Relaxed structures: P63/mmc InGaO3(0001) on R-3m YOF(0001)

4 cells of InGaO3(0001) on 3 of YOF(0001), with [2-1-10] along [10-10]; the film is strained by −1.3% and −1.3% in the plane and +1.3% along its normal. The learned potential PET-MAD placed the film on the substrate, for up to three pairs of terminations. DFT then relaxed up to 6 Å on each side of the interface, with the rest of the substrate held and the rest of the film rigid, and the same atoms of each slab alone.

The interface (18 F, 12 Ga, 12 In, 54 O and 18 Y atoms), relaxed in r2SCAN+rVV10:
114
Lattice="0 6.5576 0 -5.6791 -3.2788 0 0 0 51.2" pbc="T T F"
F -3.784 -2.182 6.652
F -5.676 1.097 6.652
F -1.891 1.097 6.652
Y -1.893 -1.093 7.714
Y -3.786 2.186 7.714
Y 0 2.185 7.714
O -3.784 0 8.285
O -5.678 3.279 8.285
O -1.892 3.279 8.285
O -1.893 -1.092 9.97
O -3.786 2.186 9.97
O 0.001 2.186 9.97
Y -3.787 0.001 10.533
Y -0.001 0.001 10.533
Y -1.894 3.279 10.533
F -3.786 -2.186 11.592
F -1.893 1.093 11.592
F 0 4.372 11.592
F -3.786 0 12.948
F 0 0 12.948
F -1.893 3.279 12.948
Y -3.786 -2.186 13.995
Y -1.893 1.093 13.995
Y 0 4.372 13.995
O -1.893 -1.093 14.55
O -3.786 2.186 14.55
O 0 2.186 14.55
O -3.786 -2.186 16.267
O -1.893 1.093 16.267
O 0 4.372 16.267
Y -1.893 -1.093 16.823
Y -3.786 2.186 16.823
Y 0 2.186 16.823
F -3.786 0 17.869
F 0 0 17.869
F -1.893 3.279 17.869
F -1.886 -1.087 19.215
F -0.007 2.189 19.216
F -3.79 2.179 19.25
Y -3.78 0.024 20.273
Y -5.666 3.273 20.272
Y -1.92 3.261 20.281
O -3.782 -2.129 20.804
O -1.847 1.068 20.84
O -0.056 4.339 20.838
O -5.568 3.234 22.543
O -3.782 0.116 22.556
O -2.024 3.21 22.586
Y -3.814 -2.061 23.091
Y -1.78 1.039 23.14
Y -0.09 4.302 23.091
F -1.819 5.482 24.046
F -0.018 2.221 24.093
F -5.187 1.924 25.109
O -2.729 0.846 25.345
O -3.394 4.085 25.322
Ga -3.583 2.371 25.917
Ga -2.71 -0.901 26.104
O -1.488 4.746 27.399
O -3.948 -0.5 27.583
O -1.254 1.212 27.688
O -4.01 2.698 27.682
In -0.259 2.804 28.537
In -0.306 6.111 28.61
In -3.073 1.132 28.83
In -3.124 4.423 28.823
O -5.079 1.131 29.698
O -5.017 -2.119 29.764
O -2.147 -0.502 29.83
O -2.119 2.833 29.789
Ga -5.011 -2.121 31.739
Ga -2.172 -0.482 31.739
Ga -5.011 1.157 31.739
O -3.118 1.157 31.739
Ga -2.172 2.797 31.739
O -0.279 2.797 31.739
O -3.118 4.436 31.739
O -0.279 6.076 31.739
O -5.011 -2.119 33.708
O -2.172 -0.48 33.708
O -5.011 1.159 33.708
O -2.172 2.799 33.708
In -3.118 1.159 34.783
In -0.278 2.798 34.783
In -3.118 4.437 34.783
In -0.278 6.077 34.783
O -4.064 -0.482 35.859
O -1.224 1.157 35.859
O -4.064 2.797 35.859
O -1.224 4.436 35.859
Ga -4.064 -0.481 37.828
O -3.117 1.158 37.829
Ga -1.224 1.158 37.828
Ga -4.064 2.798 37.828
O -0.277 2.797 37.829
O -3.117 4.436 37.829
Ga -1.224 4.437 37.828
O -0.277 6.076 37.829
O -4.069 -0.483 39.837
O -1.222 1.157 39.755
O -4.069 2.796 39.837
O -1.222 4.436 39.755
In -0.309 2.796 40.778
In -0.309 6.075 40.778
In -3.072 1.157 40.956
In -3.072 4.436 40.956
O -2.111 -0.481 41.927
O -2.111 2.798 41.927
O -5.066 -2.121 41.996
O -5.066 1.158 41.996
Ga -5.531 -2.119 43.76
Ga -5.531 1.16 43.76
O -5.612 -0.479 44.484
O -5.612 2.799 44.484

The strained slab of P63/mmc InGaO3(0001) alone (12 Ga, 12 In and 36 O atoms), relaxed in r2SCAN+rVV10:
60
Lattice="0 6.5576 0 -5.6791 -3.2788 0 0 0 33.6" pbc="T T F"
O -3.46 1.168 7.124
O -3.46 4.447 7.123
Ga -3.53 -0.471 7.843
Ga -3.53 2.808 7.843
O -4.038 -0.471 9.593
O -4.038 2.808 9.592
O -1.317 1.169 9.652
O -1.317 4.448 9.652
In -0.351 2.808 10.629
In -0.351 6.087 10.629
In -3.116 1.169 10.815
In -3.116 4.447 10.815
O -5.036 -2.11 11.752
O -2.2 -0.471 11.834
O -5.036 1.169 11.752
O -2.199 2.808 11.834
Ga -5.033 -2.11 13.761
Ga -2.194 -0.47 13.761
Ga -5.033 1.169 13.761
O -3.14 1.169 13.761
Ga -2.194 2.808 13.761
O -0.3 2.808 13.761
O -3.14 4.448 13.761
O -0.3 6.087 13.761
O -5.033 -2.108 15.729
O -2.194 -0.469 15.729
O -5.033 1.171 15.729
O -2.194 2.81 15.729
In -3.139 1.17 16.805
In -0.3 2.81 16.805
In -3.139 4.449 16.805
In -0.3 6.088 16.805
O -4.086 -0.471 17.88
O -1.246 1.169 17.88
O -4.086 2.808 17.88
O -1.246 4.448 17.88
Ga -4.085 -0.47 19.849
O -3.138 1.169 19.85
Ga -1.246 1.17 19.849
Ga -4.085 2.809 19.849
O -0.299 2.808 19.85
O -3.138 4.448 19.85
Ga -1.246 4.449 19.849
O -0.299 6.087 19.85
O -1.243 1.169 21.776
O -1.243 4.447 21.776
O -4.09 -0.471 21.858
O -4.09 2.808 21.858
In -0.331 2.808 22.799
In -0.331 6.087 22.799
In -3.094 1.169 22.978
In -3.094 4.448 22.978
O -2.133 -0.469 23.948
O -2.133 2.809 23.948
O -5.087 -2.109 24.017
O -5.087 1.17 24.017
Ga -5.552 -2.107 25.781
Ga -5.552 1.171 25.781
O -5.633 -0.468 26.505
O -5.633 2.811 26.505
